Relaxed surfaces of Cs2MgP2O6 (R-3m)

Miller indices refer to the conventional cell with roughly a = 5.7 Å, c = 16.6 Å. A slab's termination, or an adsorbate's site, needn't be the most stable one. Unless it was free, the lattice is the bulk crystal's, which may come from another functional.

A (01-12) slab (6 Cs, 3 Mg, 18 O and 6 P atoms), relaxed in r2SCAN+rVV10:
33
Lattice="5.7906 0 0 0 6.4204 0 0 0 29.1009" pbc="T T F"
Cs 0 3.314 7.989
O 2.895 2.511 8.146
P 2.895 2.151 9.612
O 1.585 1.432 10.055
O 4.205 1.432 10.055
O 1.598 4.908 10.304
O 4.193 4.908 10.304
Mg 0 6.349 10.502
P 2.895 4.164 10.713
Cs 0 3.135 12.093
O 2.895 3.859 12.239
O 0 6.389 12.512
Cs 2.895 0.657 12.606
P 0 6.027 14.01
O 1.283 5.287 14.415
O 4.508 5.287 14.415
Mg 2.895 3.809 14.55
O 1.283 2.331 14.686
O 4.508 2.331 14.686
P 0 1.592 15.091
Cs 2.895 0.54 16.494
O 0 1.23 16.588
O 2.895 3.759 16.861
Cs 0 4.483 17.008
P 2.895 3.455 18.388
Mg 0 1.269 18.599
O 1.598 2.71 18.797
O 4.193 2.71 18.797
O 1.585 6.187 19.046
O 4.205 6.187 19.046
P 2.895 5.467 19.489
O 2.895 5.107 20.954
Cs 0 4.304 21.112

A (10-11) slab (12 Cs, 6 Mg, 36 O and 12 P atoms), relaxed in r2SCAN+rVV10:
66
Lattice="6.4204 0 0 -1.1978 10.3368 0 0 0 30.7702" pbc="T T F"
Cs 3.139 1.968 8.84
Cs -0.476 6.558 8.825
Mg 6.393 0.022 9.194
O 2.529 7.128 9.327
O 6.204 1.847 9.448
O 0.988 4.039 9.391
O 3.635 9.388 9.36
O 0.418 9.591 9.571
O 4.171 4.419 9.707
P 2.953 8.264 10.199
P 0.276 3.073 10.296
P 1.106 9.222 10.919
P 4.856 4.042 10.993
O 3.794 7.91 11.441
O 1.1 2.591 11.51
O 2.625 0.151 11.72
O 0.281 8.179 11.681
O 4.066 2.994 11.814
O 5.293 5.277 11.815
Cs 1.974 5.511 11.751
Cs 5.623 0.392 12.083
Mg 2.572 1.984 12.943
Mg 5.233 7.061 12.928
Cs 5.895 3.535 14.103
Cs 2.065 8.658 14.055
O 1.122 0.877 14.221
O 2.545 3.758 14.199
O 3.711 6.034 14.184
O 5.208 8.926 14.205
O 4.078 1.177 14.446
O 0.285 6.351 14.468
P 2.964 4.985 15.029
P -0.821 10.153 15.051
P 4.846 0.789 15.719
P 1.061 5.957 15.741
O 3.74 4.591 16.302
O -0.053 9.765 16.324
O 2.903 10.065 16.549
O 5.237 2.016 16.566
O 0.314 4.908 16.586
O 1.48 7.184 16.571
Cs 1.96 2.284 16.715
Cs 4.55 7.407 16.667
Mg 5.212 3.881 17.842
Mg 1.453 8.958 17.827
Cs 6.02 0.213 18.688
Cs 2.051 5.431 19.019
O 5.152 5.665 18.955
O -0.042 7.948 18.956
O 2.598 0.454 19.05
O 3.743 2.763 19.089
O 0.231 3.032 19.329
O 2.924 8.351 19.26
P 5.589 6.9 19.777
P 2.919 1.72 19.852
P 3.749 7.869 20.474
P 1.071 2.678 20.572
O -0.146 6.523 21.063
O 3.607 1.351 21.199
O 4.241 9.095 21.322
O 0.389 1.554 21.411
O 1.496 3.814 21.443
O 3.037 6.903 21.379
Mg 5.25 0.583 21.576
Cs 4.501 4.384 21.945
Cs 0.885 8.974 21.93
